Relaxed structures: I41/amd Sn(100) on P213 CoSi(100)

6 cells of Sn(100) on 6 of CoSi(100), with [001] along [012]; the film is strained by +4.5% and −1.4% in the plane and −1.9% along its normal. The learned potential PET-MAD placed the film on the substrate, for up to three pairs of terminations. DFT then relaxed up to 6 Å on each side of the interface, with the rest of the substrate held and the rest of the film rigid, and the same atoms of each slab alone.

The interface (Co72Si72Sn48), relaxed in r2SCAN+rVV10:
192
Lattice="4.3759 8.7518 0 -8.7518 8.7518 0 0 0 35.84" pbc="T T F"
Si -1.705 2.561 6.746
Si -6.081 6.937 6.746
Si -1.705 6.937 6.746
Si 2.671 6.937 6.746
Si -6.081 11.313 6.746
Si -1.705 11.313 6.746
Co 0.474 1.757 6.812
Co -3.902 6.132 6.812
Co 0.474 6.132 6.812
Co -3.902 10.508 6.812
Co 0.473 10.508 6.812
Co -3.902 14.884 6.812
Si 0.418 3.941 7.389
Si -3.958 8.317 7.389
Si 0.418 8.317 7.389
Si -3.958 12.693 7.389
Si 0.418 12.693 7.389
Si -3.958 17.069 7.389
Co -1.732 4.793 7.622
Co -6.108 9.169 7.622
Co -1.732 9.169 7.622
Co 2.644 9.169 7.622
Co -6.108 13.545 7.622
Co -1.732 13.545 7.622
Si -0.408 1.772 8.888
Co -2.637 2.651 8.901
Si -4.784 6.148 8.888
Si -0.408 6.148 8.888
Co -7.013 7.027 8.901
Co -2.637 7.027 8.901
Co 1.739 7.027 8.901
Si -4.784 10.524 8.888
Si -0.408 10.524 8.888
Co -7.013 11.402 8.901
Co -2.637 11.402 8.901
Si -4.784 14.9 8.888
Si -2.607 4.781 9.703
Si 1.769 4.781 9.703
Si -6.983 9.157 9.703
Si -2.607 9.157 9.703
Si 1.769 9.157 9.703
Si -2.607 13.533 9.703
Co -0.46 3.902 9.782
Co -4.836 8.278 9.782
Co -0.46 8.278 9.782
Co 3.916 8.278 9.782
Co -4.836 12.653 9.782
Co -0.46 12.653 9.782
Co 0.455 1.722 11.034
Co -3.921 6.098 11.034
Co 0.455 6.098 11.034
Co -3.921 10.474 11.034
Co 0.455 10.474 11.034
Co -3.921 14.849 11.034
Si -1.78 2.591 11.075
Si -6.156 6.967 11.075
Si -1.78 6.967 11.075
Si 2.596 6.967 11.075
Si -6.156 11.343 11.075
Si -1.78 11.343 11.075
Si -3.966 3.966 11.889
Si 0.41 3.966 11.889
Co -1.732 4.832 11.935
Si -8.342 8.342 11.889
Si -3.966 8.342 11.889
Si 0.41 8.342 11.889
Co -6.108 9.207 11.935
Co -1.732 9.207 11.935
Co 2.644 9.207 11.935
Si -3.966 12.718 11.889
Co -6.108 13.583 11.935
Co -1.732 13.583 11.935
Co -2.644 2.644 13.212
Co -7.019 7.019 13.212
Co -2.644 7.019 13.212
Co 1.732 7.019 13.212
Co -7.019 11.395 13.212
Co -2.644 11.395 13.212
Si -0.41 1.778 13.257
Si -4.786 6.154 13.257
Si -0.41 6.154 13.257
Si -4.786 10.53 13.257
Si -0.41 10.53 13.257
Si -4.786 14.906 13.257
Co -0.454 3.917 14.124
Si -2.598 4.784 14.07
Si 1.777 4.784 14.07
Co -4.83 8.294 14.125
Co -0.454 8.295 14.126
Co 3.919 8.294 14.125
Si -6.975 9.158 14.069
Si -2.597 9.159 14.071
Si 1.776 9.161 14.071
Co -4.83 12.668 14.123
Co -0.454 12.669 14.124
Si -2.599 13.535 14.069
Co 0.459 1.716 15.4
Si -1.773 2.592 15.447
Co -3.917 6.099 15.399
Co 0.461 6.1 15.401
Si -6.149 6.968 15.445
Si -1.77 6.971 15.447
Co -3.916 10.469 15.402
Co 0.456 10.472 15.404
Si -6.148 11.341 15.447
Si -1.772 11.342 15.449
Co -3.921 14.847 15.4
Si 2.601 6.971 15.452
Si 0.395 3.959 16.265
Co -1.736 4.832 16.294
Si -3.982 8.334 16.273
Si 0.396 8.336 16.276
Co -6.115 9.201 16.303
Co -1.737 9.208 16.308
Co 2.639 9.208 16.304
Si -3.979 12.704 16.263
Si 0.394 12.713 16.27
Co -6.113 13.581 16.297
Co -1.733 13.581 16.291
Si -3.988 17.084 16.272
Co -2.654 7.019 17.573
Co 1.714 7.01 17.593
Co -7.04 11.384 17.568
Co -2.66 11.378 17.587
Co 1.706 11.389 17.578
Co -2.67 15.759 17.573
Si -0.414 1.771 17.706
Si -4.782 6.155 17.7
Si -0.411 6.158 17.698
Si -4.787 10.518 17.697
Si -0.418 10.535 17.716
Si -4.796 14.902 17.701
Si -2.696 4.831 18.389
Si 1.684 4.807 18.404
Si -7.075 9.186 18.403
Si -2.699 9.183 18.424
Si 1.677 9.194 18.408
Si -2.695 13.555 18.374
Co -0.515 3.954 18.459
Co -4.905 8.329 18.482
Co -0.516 8.341 18.484
Co 3.854 8.331 18.496
Co -4.902 12.693 18.455
Co -0.505 12.727 18.495
Sn -2.003 2.63 20.239
Sn -6.319 6.87 20.245
Sn -1.91 6.943 20.322
Sn 2.397 6.981 20.321
Sn -6.31 11.257 20.292
Sn -2.01 11.358 20.307
Sn 0.178 0.478 20.844
Sn 0.206 4.84 20.817
Sn -4.215 13.552 20.794
Sn -4.135 9.031 20.926
Sn 0.141 9.253 20.897
Sn -4.176 4.786 20.964
Sn -7.308 8.019 23.445
Sn -4.469 7.131 23.508
Sn -0.916 7.864 23.464
Sn -1.618 12.816 23.469
Sn -0.947 1.095 23.628
Sn 0.537 3.961 23.603
Sn -2.282 4.991 23.6
Sn 1.956 7.015 23.622
Sn -5.872 10.819 23.61
Sn -3.005 10.047 23.654
Sn 0.641 10.851 23.66
Sn -4.416 13.957 23.677
Sn -0.426 2.178 26.467
Sn -2.768 4.014 26.463
Sn 1.032 5.096 26.467
Sn -1.309 6.931 26.463
Sn -4.073 8.013 26.467
Sn 2.491 8.013 26.467
Sn -6.414 9.848 26.463
Sn 0.149 9.848 26.463
Sn -2.615 10.93 26.467
Sn -4.956 12.765 26.463
Sn -1.156 13.847 26.467
Sn -3.497 15.683 26.463
Sn 0.368 3.746 29.139
Sn -2.098 5.364 29.134
Sn -4.737 6.663 29.139
Sn 1.827 6.663 29.139
Sn -7.203 8.281 29.134
Sn -0.639 8.281 29.134
Sn -3.279 9.581 29.139
Sn 3.285 9.581 29.139
Sn -5.744 11.199 29.134
Sn 0.82 11.199 29.134
Sn -1.82 12.498 29.139
Sn -4.286 14.116 29.134

The strained slab of I41/amd Sn(100) alone (Sn48), relaxed in r2SCAN+rVV10:
48
Lattice="4.3759 8.7518 0 -8.7518 8.7518 0 0 0 21.6" pbc="T T F"
Sn -0.281 2.386 6.691
Sn -2.902 3.732 6.689
Sn 1.178 5.301 6.692
Sn -1.443 6.65 6.687
Sn -3.928 8.22 6.694
Sn 2.636 8.219 6.693
Sn -6.547 9.568 6.687
Sn 0.016 9.567 6.688
Sn -2.469 11.136 6.691
Sn -5.088 12.486 6.688
Sn -1.01 14.053 6.692
Sn -3.629 15.403 6.687
Sn -0.953 1.04 9.363
Sn 0.505 3.957 9.363
Sn -2.233 5.081 9.358
Sn -4.601 6.874 9.364
Sn 1.964 6.874 9.364
Sn -7.338 7.998 9.358
Sn -0.774 7.998 9.358
Sn -3.141 9.792 9.364
Sn -5.879 10.915 9.358
Sn 0.685 10.915 9.359
Sn -1.683 12.709 9.363
Sn -4.42 13.833 9.358
Sn -0.425 2.143 12.258
Sn -2.767 3.978 12.254
Sn 1.033 5.06 12.258
Sn -1.308 6.895 12.254
Sn -4.072 7.977 12.258
Sn 2.492 7.977 12.258
Sn -6.413 9.813 12.254
Sn 0.151 9.813 12.254
Sn -2.613 10.895 12.258
Sn -4.955 12.73 12.254
Sn -1.155 13.812 12.258
Sn -3.496 15.647 12.254
Sn 0.369 3.711 14.93
Sn -2.097 5.329 14.925
Sn -4.736 6.628 14.93
Sn 1.828 6.628 14.93
Sn -7.202 8.246 14.925
Sn -0.638 8.246 14.925
Sn -3.278 9.545 14.93
Sn 3.286 9.545 14.93
Sn -5.743 11.163 14.925
Sn 0.821 11.163 14.925
Sn -1.819 12.462 14.93
Sn -4.285 14.081 14.925
